Relaxed structures from a DFT study of Ta in place of Al at the 180° domain wall on (10-10) in wurtzite AlN

They can include metastable forms and reference structures, such as a clean host or a free molecule. Learned potentials proposed many of the starting structures, and made any amorphous part.

The defect with the wall at one place (Al215N216Ta, charge +2), relaxed in r2SCAN+rVV10:
432
Lattice="14.9181 0 0 0 12.4148 0 -0.0006 1.5534 24.2525" pbc="T T T"
N 2.708 2.242 0.937
N 7.679 2.242 0.939
N 12.653 2.243 0.943
N 2.708 5.346 0.938
Al 4.629 5.346 0.95
N 7.679 5.346 0.939
N 12.652 5.347 0.944
N 2.708 8.45 0.938
Al 4.629 8.45 0.95
N 7.679 8.45 0.939
N 12.652 8.449 0.944
N 2.708 11.554 0.937
N 7.679 11.554 0.939
N 12.653 11.553 0.943
Al 4.629 2.242 0.95
Al 9.599 2.243 0.953
Al 14.572 2.243 0.956
Al 9.598 5.346 0.953
Al 14.571 5.348 0.958
Al 9.598 8.449 0.953
Al 14.571 8.448 0.958
Al 4.629 11.553 0.95
Al 9.599 11.553 0.953
Al 14.572 11.553 0.956
N 0.239 0.691 1.812
Al 2.127 0.691 1.806
N 5.211 0.691 1.812
Al 7.099 0.691 1.806
N 10.184 0.691 1.813
Al 12.07 0.691 1.809
N 0.239 3.794 1.813
Al 2.127 3.795 1.806
N 5.211 3.794 1.812
Al 7.098 3.794 1.806
N 10.183 3.794 1.814
Al 12.069 3.795 1.809
N 0.24 6.898 1.816
Al 2.127 6.898 1.806
N 5.211 6.898 1.812
Al 7.098 6.898 1.806
N 10.182 6.898 1.814
Al 12.069 6.898 1.81
N 0.239 10.002 1.813
Al 2.127 10.001 1.806
N 5.211 10.002 1.812
Al 7.098 10.002 1.806
N 10.183 10.002 1.814
Al 12.069 10.001 1.809
N 2.719 0.691 3.601
Al 4.615 0.691 3.611
N 7.69 0.691 3.601
Al 9.586 0.691 3.612
N 12.664 0.691 3.602
Al 14.56 0.691 3.612
N 2.719 3.794 3.601
Al 4.615 3.794 3.611
N 7.69 3.794 3.602
Al 9.586 3.794 3.612
N 12.664 3.794 3.603
Al 14.56 3.795 3.612
N 2.719 6.898 3.601
Al 4.615 6.898 3.611
N 7.69 6.898 3.602
Al 9.586 6.898 3.612
N 12.664 6.898 3.603
Al 14.56 6.898 3.613
N 2.719 10.002 3.601
Al 4.615 10.002 3.611
N 7.69 10.002 3.601
Al 9.586 10.002 3.612
N 12.664 10.002 3.603
Al 14.56 10.002 3.612
N 0.233 2.242 4.496
Al 2.129 2.243 4.49
N 5.205 2.243 4.497
Al 7.1 2.243 4.49
N 10.177 2.242 4.497
Al 12.073 2.243 4.491
N 0.233 5.346 4.497
Al 2.129 5.346 4.49
N 5.204 5.346 4.497
Al 7.1 5.346 4.49
N 10.177 5.346 4.497
Al 12.073 5.346 4.491
Al 2.129 8.45 4.49
N 0.233 8.45 4.497
N 5.204 8.45 4.497
Al 7.1 8.45 4.49
N 10.177 8.45 4.497
Al 12.073 8.45 4.49
N 0.233 11.554 4.496
Al 2.129 11.554 4.49
N 5.205 11.554 4.497
Al 7.1 11.554 4.49
N 10.177 11.554 4.497
Al 12.073 11.554 4.49
N 2.726 2.243 6.286
Al 4.613 2.243 6.296
N 7.697 2.243 6.286
Al 9.584 2.243 6.295
N 12.671 2.243 6.286
Al 14.558 2.243 6.293
N 2.726 5.346 6.286
Al 4.613 5.347 6.296
N 7.697 5.346 6.286
Al 9.584 5.347 6.295
N 12.671 5.347 6.286
Al 14.558 5.347 6.294
N 2.726 8.45 6.285
Al 4.613 8.45 6.296
N 7.697 8.45 6.286
Al 9.584 8.45 6.294
N 12.671 8.45 6.285
Al 14.558 8.45 6.293
N 2.726 11.554 6.285
Al 4.613 11.554 6.296
N 7.697 11.554 6.286
Al 9.584 11.554 6.295
N 12.671 11.554 6.285
Al 14.558 11.553 6.294
Al 2.143 0.691 7.148
Al 12.086 0.691 7.148
Al 2.143 3.795 7.149
Al 12.086 3.795 7.148
Al 2.143 6.899 7.149
Al 12.086 6.899 7.148
Al 2.143 10.002 7.149
Al 12.086 10.002 7.148
N 0.223 0.691 7.156
N 5.194 0.691 7.161
Al 7.114 0.691 7.15
N 10.166 0.691 7.157
N 0.223 3.795 7.156
N 5.194 3.794 7.161
Al 7.114 3.795 7.15
N 10.166 3.795 7.158
N 0.223 6.899 7.157
N 5.194 6.898 7.161
Al 7.114 6.898 7.151
N 10.166 6.898 7.157
N 0.223 10.002 7.157
N 5.194 10.002 7.161
Al 7.114 10.002 7.151
N 10.166 10.002 7.157
Al 0.32 0.69 9.027
N 2.239 0.691 9.033
Al 5.294 0.691 9.034
N 7.213 0.691 9.033
Al 10.264 0.69 9.03
N 12.184 0.691 9.03
Al 0.32 3.796 9.027
N 2.239 3.795 9.033
Al 5.294 3.795 9.034
N 7.213 3.795 9.033
Al 10.264 3.796 9.03
N 12.184 3.795 9.03
Al 0.32 6.901 9.027
N 2.239 6.899 9.033
Al 5.293 6.899 9.034
N 7.212 6.899 9.033
Al 10.264 6.9 9.03
N 12.184 6.9 9.029
Al 0.32 10 9.027
N 2.239 10.002 9.033
Al 5.293 10.002 9.034
N 7.212 10.002 9.033
Al 10.264 10.001 9.03
N 12.184 10.001 9.029
Al 2.825 2.243 9.884
N 4.711 2.243 9.909
Al 7.796 2.243 9.887
N 9.683 2.243 9.903
Al 12.766 2.243 9.881
N 14.654 2.243 9.9
Al 2.824 5.348 9.886
N 4.71 5.346 9.909
Al 7.795 5.347 9.889
N 9.682 5.347 9.903
Al 12.765 5.349 9.882
N 14.654 5.348 9.899
Al 2.823 8.45 9.889
N 4.71 8.45 9.909
Al 7.794 8.45 9.89
N 9.682 8.45 9.905
Al 12.766 8.45 9.885
N 14.655 8.45 9.905
Al 2.824 11.553 9.886
N 4.71 11.555 9.909
Al 7.795 11.553 9.889
N 9.682 11.554 9.903
Al 12.765 11.552 9.882
N 14.654 11.553 9.899
Al 0.34 2.243 11.676
N 2.233 2.243 11.697
Al 5.316 2.243 11.693
N 7.209 2.243 11.695
Al 10.281 2.243 11.688
N 12.179 2.243 11.691
N 2.232 5.348 11.695
Al 5.314 5.349 11.694
N 7.207 5.347 11.696
Al 0.338 5.357 11.675
Al 10.281 5.351 11.688
N 12.177 5.351 11.689
Al 0.337 8.451 11.688
N 2.231 8.451 11.697
Al 5.312 8.451 11.695
N 7.206 8.451 11.696
Al 10.282 8.451 11.69
N 12.178 8.451 11.691
Al 0.338 11.544 11.675
N 2.232 11.554 11.695
Al 5.314 11.552 11.694
N 7.207 11.554 11.696
Al 10.281 11.55 11.688
N 12.177 11.551 11.689
Al 2.831 3.799 12.567
N 4.724 3.794 12.597
Al 7.797 3.796 12.578
N 9.696 3.796 12.586
Al 12.758 3.8 12.563
N 14.661 3.798 12.571
Al 2.824 6.901 12.581
N 4.72 6.898 12.594
Al 7.795 6.9 12.582
N 9.694 6.899 12.589
Al 12.763 6.901 12.576
N 14.664 6.898 12.59
Al 2.824 10.001 12.581
N 4.72 10.003 12.594
Al 7.795 10.001 12.582
N 9.694 10.002 12.589
Al 12.763 10 12.576
N 14.664 10.004 12.59
Al 2.831 13.103 12.568
N 4.724 13.107 12.597
Al 7.797 13.105 12.578
N 9.696 13.105 12.586
Al 12.758 13.101 12.563
N 14.661 13.103 12.571
Al 0.35 3.852 14.318
Al 0.35 13.05 14.318
N 2.232 3.795 14.384
Al 5.329 3.801 14.377
N 7.222 3.793 14.385
Al 10.274 3.807 14.368
N 12.181 3.806 14.372
Al 0.338 6.911 14.369
N 2.233 6.897 14.385
Al 5.316 6.902 14.378
N 7.211 6.899 14.384
Al 10.281 6.904 14.374
N 12.183 6.901 14.379
Al 0.338 9.99 14.369
N 2.233 10.005 14.385
Al 5.316 10 14.378
N 7.211 10.003 14.384
Al 10.281 9.997 14.374
N 12.183 10.001 14.379
N 2.232 13.107 14.384
Al 5.329 13.101 14.377
N 7.222 13.109 14.385
Al 10.274 13.094 14.368
N 12.181 13.096 14.372
Al 2.864 2.243 15.214
Al 12.684 2.244 15.23
N 14.645 2.244 15.214
N 4.73 2.243 15.285
Al 7.816 2.244 15.274
N 9.726 2.244 15.28
N 4.728 5.344 15.282
N 14.667 5.344 15.282
Al 2.84 5.355 15.271
Al 7.802 5.351 15.274
N 9.701 5.35 15.277
Al 12.758 5.358 15.269
Al 2.829 8.451 15.274
N 4.723 8.451 15.281
Al 7.799 8.451 15.276
N 9.697 8.451 15.279
Al 12.764 8.451 15.274
N 14.666 8.451 15.284
Al 2.839 11.546 15.271
Al 12.759 11.544 15.269
N 4.728 11.557 15.282
Al 7.802 11.55 15.274
N 9.701 11.551 15.277
N 14.667 11.558 15.282
Ta 0.271 2.244 17.072
N 2.218 2.244 17.071
Al 5.34 2.244 17.072
N 7.232 2.244 17.071
Al 10.286 2.244 17.071
N 12.248 2.244 17.071
N 2.232 5.346 17.071
N 7.223 5.344 17.073
Al 0.35 5.424 17.053
Al 5.33 5.353 17.069
Al 10.273 5.362 17.066
N 12.181 5.359 17.066
Al 0.338 8.451 17.072
N 2.234 8.451 17.07
Al 5.318 8.451 17.069
N 7.212 8.451 17.071
Al 10.279 8.451 17.07
N 12.18 8.451 17.069
Al 0.35 11.478 17.053
Al 5.33 11.549 17.069
Al 10.273 11.54 17.066
N 12.181 11.543 17.066
N 2.232 11.556 17.071
N 7.223 11.558 17.073
Al 2.864 3.848 17.999
N 4.73 3.791 17.965
Al 7.816 3.797 17.97
N 9.726 3.794 17.968
Al 12.684 3.833 17.992
N 14.644 3.851 18.002
Al 2.836 6.911 17.974
N 4.726 6.896 17.966
Al 7.8 6.903 17.971
N 9.698 6.901 17.97
Al 12.759 6.912 17.975
N 14.661 6.91 17.977
Al 2.836 9.991 17.974
N 4.726 10.006 17.966
Al 7.8 9.999 17.971
N 9.698 10.001 17.97
Al 12.759 9.99 17.975
N 14.661 9.992 17.977
Al 2.864 13.054 17.999
N 4.73 13.111 17.965
Al 7.816 13.105 17.97
N 9.726 13.108 17.968
Al 12.684 13.069 17.992
N 14.644 13.05 18.002
Al 0.348 3.819 19.848
N 2.231 3.795 19.758
Al 5.327 3.796 19.771
N 7.221 3.795 19.756
Al 10.272 3.799 19.782
N 12.18 3.798 19.775
Al 0.337 6.909 19.777
N 2.234 6.898 19.758
Al 5.315 6.901 19.766
N 7.21 6.899 19.759
Al 10.277 6.902 19.77
N 12.18 6.9 19.762
Al 0.337 9.993 19.777
N 2.234 10.004 19.758
Al 5.315 10.001 19.766
N 7.21 10.003 19.759
Al 10.277 10 19.77
N 12.18 10.002 19.762
Al 0.348 13.083 19.848
N 2.231 13.107 19.758
Al 5.327 13.106 19.771
N 7.221 13.107 19.756
Al 10.272 13.103 19.782
N 12.18 13.104 19.775
Al 2.841 2.244 20.665
N 4.727 2.244 20.651
Al 7.803 2.244 20.66
N 9.699 2.244 20.661
Al 12.76 2.244 20.672
N 14.664 2.244 20.654
N 4.724 5.344 20.652
Al 2.835 5.359 20.666
Al 7.8 5.352 20.659
N 9.695 5.35 20.66
Al 12.761 5.36 20.672
N 14.66 5.36 20.671
Al 2.829 8.451 20.66
N 4.721 8.451 20.653
Al 7.799 8.451 20.658
N 9.694 8.451 20.659
Al 12.766 8.451 20.664
N 14.663 8.451 20.663
Al 2.835 11.544 20.666
Al 12.761 11.542 20.672
N 14.66 11.542 20.671
N 4.724 11.558 20.652
Al 7.8 11.551 20.659
N 9.695 11.552 20.66
N 2.223 2.244 22.44
N 7.2 2.244 22.443
N 2.223 5.347 22.444
N 7.199 5.347 22.444
N 2.223 8.451 22.443
N 7.197 8.451 22.444
N 12.168 8.451 22.448
N 2.223 11.555 22.444
N 7.199 11.555 22.444
Al 0.337 2.244 22.483
Al 5.314 2.244 22.465
Al 10.28 2.244 22.471
N 12.171 2.244 22.45
Al 5.313 5.348 22.463
N 12.168 5.349 22.452
Al 0.337 5.356 22.482
Al 10.279 5.35 22.469
Al 0.336 8.451 22.47
Al 5.311 8.451 22.461
Al 10.279 8.451 22.465
Al 0.337 11.546 22.482
Al 5.313 11.555 22.463
Al 10.279 11.552 22.469
N 12.168 11.553 22.452
Al 2.81 3.797 23.321
N 4.726 3.795 23.316
Al 7.78 3.796 23.32
N 9.7 3.796 23.321
Al 12.748 3.798 23.327
N 14.67 3.797 23.32
Al 2.809 6.902 23.321
N 4.726 6.899 23.316
Al 7.779 6.9 23.32
N 9.698 6.9 23.322
Al 12.748 6.902 23.328
N 14.669 6.903 23.326
Al 2.809 10.001 23.321
N 4.726 10.004 23.316
Al 7.779 10.002 23.32
N 9.698 10.002 23.322
Al 12.748 10 23.328
N 14.669 9.999 23.326
Al 2.81 13.106 23.321
N 4.726 13.107 23.316
Al 7.78 13.106 23.32
N 9.7 13.106 23.321
Al 12.748 13.104 23.327
N 14.67 13.105 23.32

The defect with the wall at one place (Al215N216Ta, charge +2), relaxed in r2SCAN+rVV10:
432
Lattice="14.9181 0 0 0 12.4148 0 -0.0006 1.5534 24.2525" pbc="T T T"
N 2.727 2.244 0.938
Al 4.647 2.244 0.939
N 7.698 2.243 0.942
Al 9.617 2.243 0.943
N 12.671 2.243 0.941
Al 14.591 2.245 0.936
N 2.727 5.345 0.938
Al 4.647 5.345 0.939
N 7.698 5.346 0.942
Al 9.617 5.346 0.943
N 12.671 5.346 0.941
Al 14.591 5.344 0.936
N 2.726 8.449 0.939
Al 4.647 8.449 0.939
N 7.698 8.45 0.942
Al 9.616 8.45 0.943
N 12.671 8.45 0.942
Al 14.591 8.449 0.936
N 2.726 11.554 0.939
Al 4.647 11.554 0.939
N 7.698 11.554 0.942
Al 9.616 11.554 0.943
N 12.671 11.554 0.942
Al 14.591 11.555 0.936
N 0.257 0.692 1.808
Al 2.145 0.693 1.79
N 5.228 0.691 1.812
Al 7.116 0.691 1.797
N 10.2 0.69 1.818
Al 12.086 0.692 1.794
N 0.256 3.794 1.814
Al 2.145 3.794 1.794
N 5.228 3.794 1.813
Al 7.116 3.794 1.799
N 10.201 3.794 1.818
Al 12.087 3.794 1.798
N 0.257 6.896 1.808
Al 2.145 6.896 1.79
N 5.228 6.897 1.812
Al 7.116 6.897 1.797
N 10.2 6.898 1.818
Al 12.086 6.897 1.794
N 0.256 10.002 1.809
Al 2.145 10.002 1.79
N 5.227 10.002 1.812
Al 7.115 10.002 1.796
N 10.2 10.002 1.818
Al 12.086 10.002 1.793
N 2.733 0.695 3.598
Al 4.63 0.695 3.597
N 7.703 0.691 3.605
Al 9.596 0.693 3.603
N 12.679 0.692 3.604
Al 14.572 0.701 3.584
N 2.732 3.794 3.6
Al 4.629 3.794 3.599
N 7.704 3.794 3.605
Al 9.598 3.794 3.604
N 12.679 3.794 3.606
Al 14.573 3.794 3.597
N 2.733 6.894 3.598
Al 4.63 6.894 3.597
N 7.703 6.898 3.605
Al 9.596 6.896 3.603
N 12.679 6.897 3.604
Al 14.572 6.888 3.584
N 2.732 10.002 3.6
Al 4.629 10.002 3.596
N 7.701 10.002 3.604
Al 9.594 10.002 3.602
N 12.677 10.002 3.606
Al 14.57 10.002 3.584
N 0.246 2.242 4.499
Al 2.147 2.245 4.485
N 5.216 2.243 4.498
Al 7.115 2.244 4.491
N 10.19 2.242 4.503
Al 12.086 2.245 4.49
N 0.246 5.347 4.499
Al 2.147 5.344 4.485
N 5.216 5.346 4.498
Al 7.115 5.345 4.491
N 10.19 5.347 4.503
Al 12.086 5.344 4.49
N 0.249 8.447 4.48
Al 2.152 8.445 4.471
N 5.214 8.449 4.495
Al 7.113 8.449 4.487
Al 12.079 8.446 4.476
N 10.187 8.451 4.506
N 0.249 11.557 4.48
Al 2.152 11.559 4.471
N 5.214 11.554 4.495
Al 7.113 11.554 4.487
N 10.186 11.553 4.506
Al 12.079 11.557 4.476
Al 14.56 8.394 6.227
Al 14.56 11.611 6.227
N 2.727 2.245 6.288
Al 4.629 2.248 6.283
N 7.699 2.243 6.293
Al 9.594 2.246 6.287
N 12.677 2.241 6.294
Al 14.572 2.255 6.278
N 2.727 5.344 6.288
Al 4.629 5.341 6.283
N 7.699 5.347 6.293
Al 9.594 5.343 6.287
N 12.677 5.349 6.294
Al 14.572 5.334 6.278
N 2.729 8.44 6.281
Al 4.636 8.438 6.276
Al 9.581 8.445 6.286
N 7.688 8.453 6.294
N 12.678 8.451 6.293
N 2.729 11.564 6.281
Al 4.636 11.566 6.276
N 7.688 11.551 6.294
Al 9.581 11.559 6.286
N 12.678 11.553 6.293
N 0.266 10.002 7.123
Al 2.226 10.002 7.139
Al 12.046 10.002 7.123
N 0.244 0.688 7.19
Al 2.151 0.702 7.177
N 5.209 0.694 7.186
Al 7.108 0.695 7.183
N 10.182 0.688 7.191
Al 12.07 0.699 7.18
N 0.244 3.795 7.193
Al 2.146 3.795 7.183
N 5.212 3.795 7.188
Al 7.111 3.795 7.185
N 10.187 3.795 7.19
Al 12.081 3.795 7.183
N 0.244 6.902 7.19
Al 2.151 6.888 7.177
N 5.209 6.895 7.186
Al 7.108 6.894 7.183
N 10.182 6.901 7.191
Al 12.07 6.89 7.18
N 5.184 10.002 7.189
Al 7.095 10.002 7.183
N 10.18 10.002 7.194
N 2.729 0.703 8.975
Al 4.636 0.705 8.975
N 7.687 0.688 8.981
Al 9.58 0.697 8.977
N 12.678 0.69 8.98
Al 14.56 0.767 8.962
N 2.73 3.795 8.977
Al 4.631 3.795 8.979
N 7.698 3.795 8.98
Al 9.592 3.795 8.978
N 12.676 3.795 8.979
Al 14.572 3.795 8.981
Al 14.56 6.822 8.962
N 2.729 6.887 8.975
Al 4.636 6.884 8.975
N 7.687 6.902 8.981
Al 9.58 6.893 8.977
N 12.678 6.9 8.98
N 2.662 10.002 8.979
Al 4.624 10.002 8.98
N 7.678 10.002 8.98
Al 9.569 10.002 8.98
N 12.692 10.002 8.98
Ta 14.639 10.002 8.98
N 5.212 2.245 9.879
Al 7.11 2.247 9.88
N 10.184 2.24 9.875
N 0.248 2.254 9.886
Al 2.151 2.256 9.884
Al 12.074 2.255 9.883
N 0.248 5.336 9.886
Al 2.151 5.334 9.884
N 5.212 5.345 9.879
Al 7.11 5.343 9.88
N 10.184 5.35 9.875
Al 12.074 5.335 9.883
N 0.266 8.395 9.91
Al 2.226 8.412 9.901
Al 7.094 8.448 9.879
Al 12.046 8.398 9.908
N 5.184 8.452 9.877
N 10.179 8.455 9.874
N 10.18 11.55 9.874
N 0.266 11.61 9.911
Al 2.226 11.592 9.901
N 5.184 11.553 9.877
Al 7.094 11.556 9.879
Al 12.046 11.607 9.908
N 2.73 2.244 11.67
Al 4.633 2.247 11.678
N 7.7 2.243 11.668
Al 9.595 2.245 11.675
N 12.676 2.242 11.666
Al 14.573 2.253 11.686
N 2.73 5.346 11.67
Al 4.633 5.344 11.678
N 7.699 5.347 11.668
Al 9.595 5.345 11.675
N 12.676 5.348 11.666
Al 14.573 5.337 11.686
N 2.73 8.448 11.684
Al 4.638 8.447 11.691
N 7.689 8.451 11.665
Al 9.583 8.45 11.68
N 12.679 8.451 11.667
N 2.73 11.557 11.684
Al 4.638 11.558 11.691
N 7.689 11.554 11.665
Al 9.583 11.555 11.68
N 12.679 11.554 11.667
Al 14.562 8.427 11.757
Al 14.562 11.578 11.757
N 0.247 3.795 12.572
Al 2.144 3.795 12.573
N 5.216 3.795 12.568
Al 7.111 3.795 12.567
N 10.189 3.795 12.562
Al 12.081 3.795 12.568
N 0.25 6.886 12.579
Al 2.149 6.886 12.581
N 5.214 6.896 12.569
Al 7.109 6.895 12.568
N 10.186 6.902 12.561
Al 12.075 6.888 12.575
N 0.246 10.002 12.563
Al 2.15 10.002 12.581
N 5.211 10.002 12.57
Al 7.107 10.002 12.569
N 10.183 10.002 12.56
Al 12.069 10.002 12.574
N 0.25 13.119 12.579
Al 2.149 13.119 12.581
N 5.214 13.109 12.569
Al 7.109 13.111 12.568
N 10.186 13.103 12.561
Al 12.075 13.117 12.575
N 12.687 10.003 14.349
N 2.742 3.795 14.357
Al 4.631 3.795 14.374
N 7.713 3.795 14.353
Al 9.599 3.795 14.37
N 12.686 3.795 14.352
Al 14.574 3.795 14.379
N 2.742 6.897 14.361
Al 4.631 6.896 14.378
N 7.711 6.899 14.352
Al 9.597 6.898 14.372
N 12.687 6.899 14.352
Al 14.573 6.89 14.391
N 2.739 10.003 14.359
Al 4.63 10.003 14.38
N 7.71 10.003 14.352
Al 9.595 10.003 14.374
Al 14.573 10.003 14.392
N 2.742 13.108 14.361
Al 4.631 13.109 14.378
N 7.711 13.106 14.352
Al 9.597 13.107 14.372
N 12.687 13.106 14.352
Al 14.573 13.115 14.391
N 0.241 2.247 15.235
Al 2.162 2.247 15.236
N 5.212 2.244 15.23
Al 7.131 2.244 15.229
N 10.184 2.243 15.225
Al 12.101 2.246 15.23
N 0.241 5.343 15.235
Al 2.162 5.344 15.236
N 5.212 5.346 15.23
Al 7.131 5.346 15.229
N 10.184 5.348 15.225
Al 12.101 5.345 15.23
N 0.24 8.449 15.229
Al 2.162 8.448 15.236
Al 12.1 8.45 15.23
N 5.21 8.45 15.23
Al 7.129 8.45 15.229
N 10.184 8.451 15.225
N 0.24 11.556 15.229
Al 2.162 11.557 15.236
N 5.21 11.555 15.23
Al 7.129 11.555 15.229
N 10.184 11.554 15.225
Al 12.1 11.556 15.23
Al 0.339 2.245 17.119
N 2.258 2.244 17.106
Al 5.312 2.244 17.114
N 7.232 2.244 17.101
Al 10.281 2.244 17.111
N 12.202 2.244 17.099
Al 0.339 5.346 17.119
N 2.258 5.347 17.106
Al 5.312 5.347 17.114
N 7.232 5.347 17.101
Al 10.281 5.347 17.111
N 12.202 5.347 17.099
Al 0.338 8.45 17.117
N 2.257 8.451 17.104
Al 5.311 8.451 17.114
N 7.231 8.451 17.1
Al 10.281 8.451 17.112
N 12.203 8.451 17.099
Al 0.338 11.555 17.117
N 2.257 11.555 17.104
Al 5.311 11.555 17.115
N 7.231 11.555 17.1
Al 10.281 11.555 17.112
N 12.203 11.555 17.099
Al 2.841 3.795 17.971
N 4.728 3.795 17.976
Al 7.812 3.795 17.967
N 9.699 3.795 17.973
Al 12.783 3.796 17.968
N 14.671 3.795 17.977
Al 2.841 6.899 17.97
N 4.727 6.899 17.975
Al 7.812 6.899 17.967
N 9.699 6.899 17.973
Al 12.783 6.899 17.967
N 14.671 6.899 17.975
Al 2.84 10.003 17.97
N 4.727 10.003 17.975
Al 7.812 10.003 17.967
N 9.699 10.003 17.973
Al 12.783 10.003 17.967
N 14.671 10.003 17.974
Al 2.841 13.107 17.97
N 4.727 13.107 17.975
Al 7.812 13.107 17.967
N 9.699 13.106 17.973
Al 12.783 13.107 17.967
N 14.671 13.107 17.975
Al 0.35 3.796 19.775
N 2.246 3.796 19.765
Al 5.325 3.796 19.773
N 7.22 3.796 19.763
Al 10.295 3.796 19.772
N 12.191 3.796 19.762
Al 0.35 6.899 19.773
N 2.246 6.899 19.764
Al 5.324 6.899 19.773
N 7.22 6.899 19.763
Al 10.295 6.899 19.772
N 12.191 6.899 19.762
Al 0.35 10.003 19.773
N 2.246 10.003 19.764
Al 5.324 10.003 19.773
N 7.22 10.003 19.763
Al 10.295 10.003 19.772
N 12.191 10.003 19.762
Al 0.35 13.107 19.774
N 2.246 13.107 19.764
Al 5.324 13.107 19.773
N 7.22 13.107 19.763
Al 10.295 13.107 19.772
N 12.191 13.107 19.762
Al 2.837 2.244 20.652
N 4.733 2.244 20.659
Al 7.81 2.244 20.652
N 9.706 2.244 20.659
Al 12.781 2.244 20.651
N 14.677 2.244 20.659
Al 2.838 5.348 20.652
N 4.734 5.348 20.658
Al 7.81 5.347 20.652
N 9.706 5.348 20.659
Al 12.781 5.348 20.651
N 14.677 5.348 20.658
Al 2.837 8.451 20.652
N 4.733 8.451 20.658
Al 7.81 8.451 20.652
N 9.706 8.451 20.659
Al 12.781 8.451 20.651
N 14.677 8.451 20.658
Al 2.837 11.555 20.652
N 4.733 11.555 20.658
Al 7.81 11.555 20.652
N 9.706 11.555 20.659
Al 12.781 11.555 20.651
N 14.677 11.555 20.658
N 2.239 2.244 22.447
N 7.213 2.244 22.448
N 12.184 2.244 22.447
N 2.239 5.348 22.446
N 7.213 5.348 22.447
N 12.184 5.348 22.447
N 2.239 8.451 22.447
N 7.213 8.451 22.447
N 12.184 8.451 22.447
N 2.239 11.555 22.447
N 7.213 11.555 22.447
N 12.184 11.555 22.447
Al 0.352 2.244 22.455
Al 5.326 2.244 22.456
Al 10.297 2.244 22.457
Al 0.352 5.348 22.455
Al 5.326 5.348 22.456
Al 10.297 5.348 22.457
Al 0.352 8.451 22.455
Al 5.326 8.451 22.456
Al 10.297 8.451 22.457
Al 0.352 11.555 22.455
Al 5.326 11.555 22.456
Al 10.297 11.555 22.457
Al 2.824 3.796 23.309
N 4.744 3.796 23.319
Al 7.796 3.796 23.312
N 9.716 3.796 23.322
Al 12.767 3.796 23.31
N 14.687 3.796 23.318
Al 2.824 6.899 23.309
N 4.744 6.899 23.319
Al 7.796 6.899 23.312
N 9.716 6.899 23.322
Al 12.767 6.899 23.31
N 14.687 6.899 23.318
Al 2.824 10.003 23.309
N 4.743 10.003 23.319
Al 7.796 10.003 23.312
N 9.716 10.003 23.322
Al 12.767 10.003 23.31
N 14.687 10.003 23.318
Al 2.824 13.107 23.309
N 4.744 13.107 23.319
Al 7.796 13.107 23.312
N 9.716 13.107 23.322
Al 12.767 13.107 23.31
N 14.687 13.107 23.318
